Relaxed crystal structures

WPt (Pmma), relaxed in r2SCAN+rVV10:
{"group": "Pmma", "cell": {"a": 4.474, "b": 2.732, "c": 4.947}, "sites": [["Pt", "2f", 0.25, 0.5, 0.8375], ["W", "2e", 0.25, 0, 0.3372]]}

Pt2HfS4 (I41/a), relaxed in r2SCAN+rVV10:
{"group": "I4_1/a", "origin": 2, "cell": {"a": 6.596, "c": 11.407}, "sites": [["Hf", "4b", 0, 0.25, 0.625], ["Pt", "8c", 0, 0, 0], ["S", "16f", 0.315, 0.0917, 0.0714]]}

Pt2ZrSe4 (I41/a), relaxed in r2SCAN+rVV10:
{"group": "I4_1/a", "origin": 2, "cell": {"a": 6.93, "c": 12.025}, "sites": [["Zr", "4b", 0, 0.25, 0.625], ["Pt", "8c", 0, 0, 0], ["Se", "16f", 0.3143, 0.094, 0.0711]]}

CaPt3S4 (Pm-3n), relaxed in r2SCAN+rVV10:
{"group": "Pm-3n", "cell": {"a": 6.607}, "sites": [["Ca", "2a", 0, 0, 0], ["Pt", "6c", 0.25, 0, 0.5], ["S", "8e", 0.25, 0.25, 0.25]]}

Pt2ThSe4 (I41/a), relaxed in r2SCAN+D4:
{"group": "I4_1/a", "origin": 2, "cell": {"a": 7.163, "c": 12.523}, "sites": [["Th", "4b", 0, 0.25, 0.625], ["Pt", "8c", 0, 0, 0], ["Se", "16f", 0.2971, 0.106, 0.0743]]}

Pt2ThS4 (I41/a), relaxed in r2SCAN+D4:
{"group": "I4_1/a", "origin": 2, "cell": {"a": 6.856, "c": 11.952}, "sites": [["Th", "4b", 0, 0.25, 0.625], ["Pt", "8c", 0, 0, 0], ["S", "16f", 0.295, 0.1051, 0.0751]]}

Pt2ThSe2S2 (C2/c), relaxed in r2SCAN+rVV10:
{"group": "I2/a", "cell": {"a": 7.522, "b": 12.247, "c": 6.435, "beta": 83.75}, "sites": [["Th", "4e", 0.25, 0.6079, 0], ["Pt", "4a", 0, 0, 0], ["Pt", "4d", 0.25, 0.25, 0.25], ["S", "8f", 0.1109, 0.0791, 0.2927], ["Se", "8f", 0.5487, 0.3208, 0.6523]]}

PdPt3Th2Se8 (P-1), relaxed in r2SCAN+rVV10:
{"group": "P-1", "cell": {"a": 6.95, "b": 7.319, "c": 8.131, "alpha": 62.46, "beta": 62.79, "gamma": 87.36}, "sites": [["Pd", "1a", 0, 0, 0], ["Pt", "1c", 0, 0.5, 0], ["Pt", "1b", 0, 0, 0.5], ["Pt", "1f", 0.5, 0, 0.5], ["Th", "2i", 0.3846, 0.6258, 0.247], ["Se", "2i", 0.2242, 0.0302, 0.1506], ["Se", "2i", 0.6299, 0.3093, 0.1468], ["Se", "2i", 0.3215, 0.2263, 0.6443], ["Se", "2i", 0.0255, 0.629, 0.65]]}

Pt2ThSe4 (Cmmm), relaxed in r2SCAN+rVV10:
{"group": "Cmmm", "cell": {"a": 7.087, "b": 7.307, "c": 6.621}, "sites": [["Th", "2a", 0, 0, 0], ["Pt", "4j", 0, 0.2949, 0.5], ["Se", "8m", 0.25, 0.25, 0.2493]]}

Pt2ThSe4 (C2/m), relaxed in r2SCAN+rVV10:
{"group": "C2/m", "cell": {"a": 7.514, "b": 7.309, "c": 6.316, "beta": 106.44}, "sites": [["Th", "2a", 0, 0, 0], ["Pt", "4i", 0.2859, 0, 0.4784], ["Se", "8j", 0.2654, 0.2828, 0.2527]]}

Pt2ThSe4 (Cc), relaxed in r2SCAN+rVV10:
{"group": "Cc", "cell": {"a": 11.241, "b": 9.25, "c": 6.673, "beta": 105.54}, "sites": [["Pt", "4a", 0, 0.1247, 0], ["Pt", "4a", 0.2082, 0.1246, 0.5602], ["Th", "4a", 0.31, 0.2577, 0.0816], ["Se", "4a", 0.0842, 0.2611, 0.7474], ["Se", "4a", 0.1088, 0.2942, 0.273], ["Se", "4a", 0.3391, 0.01, 0.3616], ["Se", "4a", 0.3773, 0.4493, 0.7408]]}
